Relaxed point defects in Ca3Pt9Sc7 (R3m)

Each is one defect in a periodic cell, named by the atoms that it adds and removes. Nearby atoms may have rearranged, and its site needn't be the most stable one. Unless it was free, the lattice is the bulk crystal's, which may come from another functional.

One interstitial He atom (Ca12HePt36Sc28), relaxed in r2SCAN with the lattice free:
77
Lattice="-4.6645 -8.0791 0 -4.6645 8.0791 0 0 -21.5443 -19.6935" pbc="T T T"
He -4.664 -21.544 -19.578
Ca -4.664 -26.93 -18.597
Ca -7.029 -22.909 -18.594
Ca -2.3 -22.909 -18.594
Ca -4.664 -18.814 -18.594
Pt -4.664 -24.236 -17.499
Pt -6.995 -20.199 -17.499
Pt -2.334 -20.199 -17.499
Pt -4.664 -16.158 -17.477
Ca -4.664 -21.544 -16.485
Ca -7 -17.507 -16.5
Ca -2.329 -17.507 -16.5
Ca -4.664 -13.461 -16.5
Pt -4.664 -18.85 -15.221
Pt -6.996 -14.812 -15.221
Pt -2.333 -14.812 -15.221
Pt -4.664 -10.772 -15.228
Sc -4.664 -16.158 -14.502
Sc -6.995 -12.118 -14.504
Sc -2.334 -12.118 -14.504
Sc -4.664 -8.081 -14.504
Pt -4.664 -21.544 -13.425
Pt -7 -17.507 -13.427
Pt -2.329 -17.507 -13.427
Pt -4.664 -13.461 -13.427
Sc -4.664 -18.852 -12.547
Sc -6.997 -14.811 -12.547
Sc -2.332 -14.811 -12.547
Sc -4.664 -10.772 -12.543
Pt -4.664 -16.158 -11.65
Pt -6.997 -12.119 -11.639
Pt -2.332 -12.119 -11.639
Pt -4.664 -8.079 -11.639
Sc -4.664 -13.466 -10.664
Sc -6.997 -9.425 -10.664
Sc -2.332 -9.425 -10.664
Sc -4.664 -5.386 -10.658
Pt -4.664 -10.772 -9.711
Pt -6.998 -6.733 -9.717
Pt -2.331 -6.733 -9.717
Pt -4.664 -2.692 -9.717
Sc -4.664 -16.158 -8.784
Sc -6.998 -12.119 -8.776
Sc -2.331 -12.119 -8.776
Sc -4.664 -8.078 -8.776
Pt -4.664 -13.465 -7.827
Pt -6.997 -9.426 -7.827
Pt -2.332 -9.426 -7.827
Pt -4.664 -5.386 -7.823
Sc -4.664 -10.772 -6.889
Sc -6.997 -6.733 -6.889
Sc -2.332 -6.733 -6.889
Sc -4.664 -2.693 -6.889
Pt -4.664 -8.083 -5.894
Pt -7 -4.038 -5.894
Pt -2.329 -4.038 -5.894
Pt -4.664 0 -5.905
Sc -4.664 -13.464 -5.005
Sc -6.995 -9.426 -5.005
Sc -2.334 -9.426 -5.005
Sc -4.664 -5.386 -5.01
Pt -4.664 -10.772 -4.111
Pt -6.994 -6.731 -4.119
Pt -2.335 -6.731 -4.119
Pt -4.664 -2.696 -4.119
Sc -4.664 -8.084 -3.075
Sc -7.001 -4.037 -3.075
Sc -2.328 -4.037 -3.075
Sc -4.664 0 -3.104
Pt -4.664 -5.386 -2.298
Pt -6.994 -1.345 -2.285
Pt -2.335 -1.345 -2.285
Pt -4.664 2.69 -2.285
Ca -4.664 -2.727 -1.014
Ca -7.026 1.364 -1.014
Ca -2.303 1.364 -1.014
Ca -4.664 5.386 -1.012
